Relaxed surfaces of ScAl4Cu (P4/mmm)

Miller indices refer to the conventional cell with roughly a = 4.1 Å, c = 22.9 Å. A slab's termination, or an adsorbate's site, needn't be the most stable one. Unless it was free, the lattice is the bulk crystal's, which may come from another functional.

A (116) slab (80 Al, 20 Cu and 20 Sc atoms), relaxed in r2SCAN:
120
Lattice="5.7513 0 0 0 28.6021 0 0 0 24.6579" pbc="T T F"
Al 1.504 3.199 7.522
Al 4.247 3.199 7.522
Al 0 5.756 7.466
Al 1.414 8.246 7.479
Al 4.337 8.246 7.479
Sc 2.876 5.741 7.642
Al 2.876 10.852 7.562
Al 1.452 13.299 7.599
Al 4.299 13.299 7.599
Al 1.368 22.527 7.618
Al 4.383 22.527 7.618
Cu 2.876 1.031 7.738
Sc 0 10.787 7.691
Al 0 15.91 7.745
Al 2.876 25.189 7.717
Cu 0 1.208 7.829
Cu 0 20.364 7.836
Sc 0 25.085 7.84
Al 1.458 27.632 7.788
Al 4.293 27.632 7.788
Sc 2.876 15.828 7.875
Al 1.412 18.357 7.861
Al 4.34 18.357 7.861
Cu 2.876 20.528 7.889
Al 1.428 1.538 9.835
Al 4.323 1.538 9.835
Al 2.876 4.026 9.915
Al 1.421 6.584 9.935
Al 4.331 6.584 9.935
Al 1.449 20.865 9.904
Al 4.303 20.865 9.904
Cu 0 27.951 9.903
Sc 0 4.073 9.967
Al 0 9.052 9.956
Sc 2.876 9.077 9.998
Al 1.457 11.605 9.998
Al 4.294 11.605 9.998
Cu 2.876 18.667 9.978
Al 0 23.35 10.047
Sc 0 14.105 10.129
Al 2.876 14.082 10.095
Cu 0 18.809 10.143
Sc 2.876 23.415 10.078
Cu 2.876 28.088 10.077
Al 1.444 16.639 10.228
Al 4.307 16.639 10.228
Al 1.428 25.928 10.188
Al 4.323 25.928 10.188
Al 1.443 28.405 12.119
Al 4.308 28.405 12.119
Al 0 2.325 12.232
Cu 0 16.94 12.243
Al 1.433 19.131 12.172
Al 4.319 19.131 12.172
Cu 2.876 26.215 12.203
Sc 2.876 2.342 12.267
Al 1.437 4.855 12.306
Al 4.314 4.855 12.306
Sc 0 7.362 12.329
Al 2.876 7.362 12.329
Sc 0 21.663 12.329
Al 2.876 21.663 12.329
Al 1.437 9.869 12.351
Al 4.314 9.869 12.351
Al 0 12.4 12.426
Sc 2.876 12.383 12.391
Cu 0 26.387 12.415
Al 1.443 14.921 12.539
Al 4.308 14.921 12.539
Cu 2.876 17.112 12.455
Al 1.433 24.196 12.486
Al 4.319 24.196 12.486
Al 1.444 26.688 14.429
Al 4.307 26.688 14.429
Sc 0 0.62 14.529
Al 1.428 17.399 14.47
Al 4.323 17.399 14.47
Cu 0 24.518 14.515
Al 2.876 0.642 14.563
Cu 2.876 15.238 14.581
Sc 2.876 19.911 14.58
Al 0 19.977 14.61
Al 1.457 3.12 14.66
Al 4.294 3.12 14.66
Sc 2.876 5.647 14.66
Al 0 5.673 14.702
Al 1.421 8.14 14.723
Al 4.331 8.14 14.723
Sc 0 10.651 14.691
Al 2.876 10.699 14.743
Cu 2.876 24.659 14.68
Al 1.428 13.186 14.823
Al 4.323 13.186 14.823
Cu 0 15.376 14.755
Al 1.449 22.462 14.754
Al 4.303 22.462 14.754
Cu 0 13.516 16.829
Sc 0 18.242 16.818
Cu 2.876 22.798 16.769
Cu 0 22.963 16.822
Al 1.412 24.97 16.797
Al 4.34 24.97 16.797
Sc 2.876 27.499 16.783
Cu 2.876 13.694 16.92
Al 1.458 15.695 16.87
Al 4.293 15.695 16.87
Al 2.876 18.138 16.941
Al 0 27.416 16.913
Sc 0 3.938 16.967
Sc 2.876 8.984 17.016
Al 1.368 20.8 17.04
Al 4.383 20.8 17.04
Al 1.452 1.426 17.059
Al 4.299 1.426 17.059
Al 2.876 3.872 17.095
Al 1.504 11.525 17.136
Al 4.247 11.525 17.136
Al 1.414 6.479 17.179
Al 4.337 6.479 17.179
Al 0 8.968 17.191

A (100) slab (48 Al, 12 Cu and 12 Sc atoms), relaxed in r2SCAN with the first 24 atoms held:
72
Lattice="4.0668 0 0 0 22.8119 0 0 0 25.0669" pbc="T T F"
Al 2.033 0 11.517
Al 0 2.08 11.517
Cu 2.033 3.773 11.517
Al 0 5.219 11.517
Sc 2.033 7.296 11.517
Al 0 9.356 11.517
Sc 2.033 11.406 11.517
Al 0 13.456 11.517
Sc 2.033 15.516 11.517
Al 0 17.593 11.517
Cu 2.033 19.039 11.517
Al 0 20.732 11.517
Sc 0 0 13.55
Al 2.033 2.08 13.55
Cu 0 3.529 13.55
Al 2.033 5.219 13.55
Al 0 7.3 13.55
Al 2.033 9.356 13.55
Al 0 11.406 13.55
Al 2.033 13.456 13.55
Al 0 15.512 13.55
Al 2.033 17.593 13.55
Cu 0 19.283 13.55
Al 2.033 20.732 13.55
Al 2.033 0 7.437
Al 0 2.114 7.394
Sc 2.033 7.24 7.401
Sc 2.033 11.406 7.38
Sc 2.033 15.572 7.401
Al 0 20.698 7.394
Cu 2.033 3.709 7.537
Al 0 5.108 7.452
Al 0 9.331 7.513
Al 0 13.481 7.513
Al 0 17.704 7.452
Cu 2.033 19.103 7.537
Al 0 7.276 9.443
Al 2.033 9.348 9.435
Al 0 11.406 9.435
Al 2.033 13.464 9.435
Al 0 15.536 9.443
Sc 0 0 9.487
Al 2.033 2.046 9.453
Cu 0 3.512 9.522
Al 2.033 5.21 9.463
Al 2.033 17.601 9.463
Cu 0 19.3 9.522
Al 2.033 20.766 9.453
Al 2.033 0 15.62
Al 0 2.081 15.608
Cu 2.033 3.79 15.565
Al 0 5.26 15.599
Sc 2.033 7.311 15.582
Al 0 9.36 15.62
Sc 2.033 11.406 15.585
Al 0 13.452 15.62
Sc 2.033 15.501 15.582
Al 0 17.552 15.599
Cu 2.033 19.022 15.565
Al 0 20.731 15.608
Cu 0 3.605 17.53
Cu 0 19.207 17.53
Al 2.033 2.171 17.627
Al 2.033 20.641 17.627
Sc 0 0 17.659
Al 2.033 5.203 17.677
Al 0 7.259 17.654
Al 2.033 9.369 17.687
Al 0 11.406 17.678
Al 2.033 13.443 17.687
Al 0 15.553 17.654
Al 2.033 17.609 17.677

A (001) slab (16 Al, 4 Cu and 4 Sc atoms), relaxed in r2SCAN with the first 12 atoms held:
24
Lattice="4.0668 0 0 0 4.0668 0 0 0 35.6347" pbc="T T F"
Al 2.033 0 13.61
Al 0 2.033 13.61
Al 0 0 15.666
Sc 2.033 2.033 15.67
Al 2.033 0 17.747
Al 0 2.033 17.747
Cu 2.033 2.033 19.193
Cu 0 0 19.437
Al 2.033 0 20.886
Al 0 2.033 20.886
Sc 0 0 22.966
Al 2.033 2.033 22.966
Sc 2.033 2.033 7.41
Al 0 0 7.533
Al 2.033 0 9.47
Al 0 2.033 9.47
Sc 2.033 2.033 11.541
Al 0 0 11.564
Al 2.033 0 25.091
Al 0 2.033 25.091
Cu 0 0 26.565
Cu 2.033 2.033 26.72
Al 2.033 0 28.277
Al 0 2.033 28.277

A (101) slab (48 Al, 12 Cu and 12 Sc atoms), relaxed in r2SCAN with the first 28 atoms held:
72
Lattice="4.0668 0 0 0 23.1716 0 0 0 27.2665" pbc="T T F"
Al 2.033 12.533 11.448
Al 0 0.977 11.454
Cu 2.033 2.644 11.751
Al 0 14.558 11.809
Al 0 4.067 12.005
Al 2.033 16.606 12.174
Sc 2.033 6.112 12.369
Cu 0 18.27 12.471
Al 0 8.14 12.731
Al 2.033 19.696 12.725
Sc 2.033 10.158 13.09
Sc 0 21.744 13.09
Al 2.033 0.62 13.455
Al 0 12.177 13.45
Cu 0 2.047 13.71
Sc 2.033 14.204 13.812
Al 2.033 3.71 14.006
Al 0 16.249 14.176
Al 0 5.759 14.372
Cu 2.033 17.673 14.43
Al 2.033 7.783 14.732
Al 0 19.339 14.727
Al 0 9.801 15.092
Al 2.033 21.387 15.092
Al 0 0.263 15.457
Al 2.033 11.82 15.452
Cu 2.033 1.93 15.754
Al 0 13.844 15.813
Al 0 1.784 7.494
Cu 2.033 3.303 7.884
Al 0 4.651 7.981
Al 2.033 17.408 8.233
Sc 2.033 6.769 8.308
Cu 0 18.904 8.609
Al 2.033 20.242 8.701
Al 0 8.804 8.779
Sc 2.033 10.856 9.028
Sc 0 22.389 8.968
Al 2.033 1.301 9.408
Al 0 12.82 9.556
Sc 2.033 14.873 9.725
Cu 0 2.787 9.826
Al 2.033 4.445 10.01
Al 0 16.932 10.154
Al 0 6.461 10.334
Cu 2.033 18.418 10.563
Al 2.033 8.488 10.688
Al 0 20.081 10.724
Al 0 10.492 11.048
Al 2.033 22.101 11.033
Al 0 3.369 16.036
Al 2.033 15.867 16.214
Sc 2.033 5.396 16.372
Cu 0 17.517 16.422
Al 2.033 18.958 16.622
Al 0 7.399 16.754
Sc 2.033 9.412 17.086
Sc 0 21.021 17.177
Al 0 11.426 17.406
Al 2.033 0.001 17.518
Cu 0 1.396 17.639
Sc 2.033 13.475 17.845
Al 2.033 2.94 18.077
Al 0 15.562 18.305
Al 0 4.967 18.403
Cu 2.033 17.023 18.367
Al 2.033 7.034 18.813
Al 0 18.38 18.799
Al 0 9.061 19.13
Al 2.033 20.009 19.052
Al 2.033 11.036 19.47
Al 0 12.777 19.76
